Relaxed surfaces of K2SeS4 (C2)

Miller indices refer to the conventional cell with roughly a = 12.8 Å, b = 12.7 Å, c = 11.3 Å, beta = 113.3°. A slab's termination, or an adsorbate's site, needn't be the most stable one. Unless it was free, the lattice is the bulk crystal's, which may come from another functional.

A (001) slab (8 K, 16 S and 4 Se atoms), relaxed in r2SCAN+rVV10:
28
Lattice="8.9643 0 0 -0.0584 8.9641 0 0 0 23.747" pbc="T T F"
S 2.196 6.063 7.712
S 6.924 6.131 7.895
S 3.245 4.348 8.177
S 3.27 7.747 8.232
S 7.869 4.39 8.5
S 7.905 7.813 8.613
K 5.212 1.583 9.582
K 0.573 1.642 9.801
S 2.832 3.761 10.117
Se 2.77 8.405 10.308
S 7.264 3.815 10.404
K 5.016 6.02 10.358
K 0.625 5.985 10.656
Se 7.289 8.309 10.728
Se 5.851 0.831 13.019
K 3.512 3.116 13.091
S 1.357 0.777 13.343
Se 5.918 5.277 13.439
K 3.518 7.508 13.389
S 1.274 5.309 13.63
K 8.134 3.037 13.946
K 8.045 7.675 14.165
S 5.351 1.445 15.134
S 1.929 1.385 15.247
S 5.257 5.773 15.515
S 1.858 5.725 15.57
S 3.675 0.453 15.852
S 3.58 4.688 16.035

A (001) slab (16 K, 32 S and 8 Se atoms), relaxed in r2SCAN+rVV10 with the first 28 atoms held:
56
Lattice="8.9643 0 0 -0.0584 8.9641 0 0 0 34.1065" pbc="T T F"
Se 5.85 0.825 12.973
K 3.492 3.1 13.029
S 1.383 0.758 13.341
Se 5.938 5.236 13.4
K 3.53 7.476 13.356
S 1.268 5.304 13.683
K 8.149 3.013 14.095
K 8.043 7.675 14.09
S 5.351 1.46 15.056
S 1.98 1.338 15.233
S 5.277 5.753 15.456
S 1.913 5.716 15.593
S 3.734 0.423 15.797
S 3.625 4.653 15.967
S 5.437 2.852 18.14
S 1.207 2.934 18.31
S 6.512 1.147 18.513
S 6.526 4.511 18.651
S 2.133 1.185 18.874
S 2.233 4.557 19.05
K 8.43 7.29 20.017
K 3.769 7.365 20.012
S 6.104 0.499 20.423
Se 6.005 5.169 20.706
S 1.557 0.585 20.765
K 8.261 2.775 20.75
K 3.885 2.709 21.077
Se 1.595 5.052 21.133
S 2.151 5.997 7.683
S 6.93 6.047 7.86
S 3.205 4.282 8.129
S 3.231 7.678 8.203
S 7.852 4.3 8.486
S 7.919 7.721 8.577
K 5.189 1.514 9.552
K 0.543 1.57 9.793
S 2.811 3.69 10.073
K 4.996 5.946 10.305
Se 2.745 8.328 10.285
S 7.239 3.743 10.393
K 0.601 5.898 10.659
Se 7.265 8.23 10.674
Se 0.027 6.516 23.432
K 6.644 8.8 23.447
S 4.504 6.46 23.714
Se 0.154 1.996 23.822
K 6.722 4.232 23.802
S 4.48 2.032 24.034
K 2.316 8.714 24.314
K 2.289 4.396 24.554
S 8.477 7.167 25.529
S 5.057 7.077 25.621
S 8.465 2.478 25.904
S 5.07 2.43 25.977
S 6.81 6.166 26.247
S 6.792 1.387 26.424
